Relaxed crystal structures

Mg2IrAg (Fm-3m), relaxed in r2SCAN:
{"group": "Fm-3m", "cell": {"a": 6.352}, "sites": [["Ir", "4a", 0, 0, 0], ["Ag", "4b", 0.5, 0.5, 0.5], ["Mg", "8c", 0.25, 0.25, 0.25]]}

Mg2IrCu (Fm-3m), relaxed in r2SCAN:
{"group": "Fm-3m", "cell": {"a": 6.189}, "sites": [["Ir", "4a", 0, 0, 0], ["Cu", "4b", 0.5, 0.5, 0.5], ["Mg", "8c", 0.25, 0.25, 0.25]]}

Mg2IrAu (Fm-3m), relaxed in r2SCAN:
{"group": "Fm-3m", "cell": {"a": 6.323}, "sites": [["Ir", "4a", 0, 0, 0], ["Au", "4b", 0.5, 0.5, 0.5], ["Mg", "8c", 0.25, 0.25, 0.25]]}

IrCuBe2 (Fm-3m), relaxed in r2SCAN:
{"group": "Fm-3m", "cell": {"a": 5.465}, "sites": [["Ir", "4a", 0, 0, 0], ["Cu", "4b", 0.5, 0.5, 0.5], ["Be", "8c", 0.25, 0.25, 0.25]]}

LuMgIrPd (F-43m), relaxed in PBE:
{"group": "F-43m", "cell": {"a": 6.577}, "sites": [["Ir", "4a", 0, 0, 0], ["Pd", "4b", 0.5, 0.5, 0.5], ["Mg", "4c", 0.25, 0.25, 0.25], ["Lu", "4d", 0.75, 0.75, 0.75]]}

MgZrIr2 (Fm-3m), relaxed in r2SCAN:
{"group": "Fm-3m", "cell": {"a": 6.384}, "sites": [["Mg", "4a", 0, 0, 0], ["Zr", "4b", 0.5, 0.5, 0.5], ["Ir", "8c", 0.25, 0.25, 0.25]]}

MgIrPtGa (F-43m), relaxed in PBE:
{"group": "F-43m", "cell": {"a": 6.194}, "sites": [["Ir", "4a", 0, 0, 0], ["Pt", "4b", 0.5, 0.5, 0.5], ["Mg", "4c", 0.25, 0.25, 0.25], ["Ga", "4d", 0.75, 0.75, 0.75]]}

MgIrPdGa (F-43m), relaxed in PBE:
{"group": "F-43m", "cell": {"a": 6.194}, "sites": [["Ir", "4a", 0, 0, 0], ["Pd", "4b", 0.5, 0.5, 0.5], ["Mg", "4c", 0.25, 0.25, 0.25], ["Ga", "4d", 0.75, 0.75, 0.75]]}

MgIrPdGa (F-43m), relaxed in r2SCAN:
{"group": "F-43m", "cell": {"a": 6.131}, "sites": [["Ir", "4a", 0, 0, 0], ["Pd", "4b", 0.5, 0.5, 0.5], ["Mg", "4c", 0.25, 0.25, 0.25], ["Ga", "4d", 0.75, 0.75, 0.75]]}

MgNiIrGa (F-43m), relaxed in r2SCAN:
{"group": "F-43m", "cell": {"a": 5.991}, "sites": [["Ir", "4a", 0, 0, 0], ["Ni", "4b", 0.5, 0.5, 0.5], ["Mg", "4c", 0.25, 0.25, 0.25], ["Ga", "4d", 0.75, 0.75, 0.75]]}

MgIrPdAl (F-43m), relaxed in PBE:
{"group": "F-43m", "cell": {"a": 6.166}, "sites": [["Ir", "4a", 0, 0, 0], ["Pd", "4b", 0.5, 0.5, 0.5], ["Mg", "4c", 0.25, 0.25, 0.25], ["Al", "4d", 0.75, 0.75, 0.75]]}

MgIrPdIn (F-43m), relaxed in PBE:
{"group": "F-43m", "cell": {"a": 6.428}, "sites": [["Ir", "4a", 0, 0, 0], ["Pd", "4b", 0.5, 0.5, 0.5], ["Mg", "4c", 0.25, 0.25, 0.25], ["In", "4d", 0.75, 0.75, 0.75]]}

Nb3Ir (Pm-3n), relaxed in r2SCAN:
{"group": "Pm-3n", "cell": {"a": 5.149}, "sites": [["Ir", "2a", 0, 0, 0], ["Nb", "6c", 0.25, 0, 0.5]]}
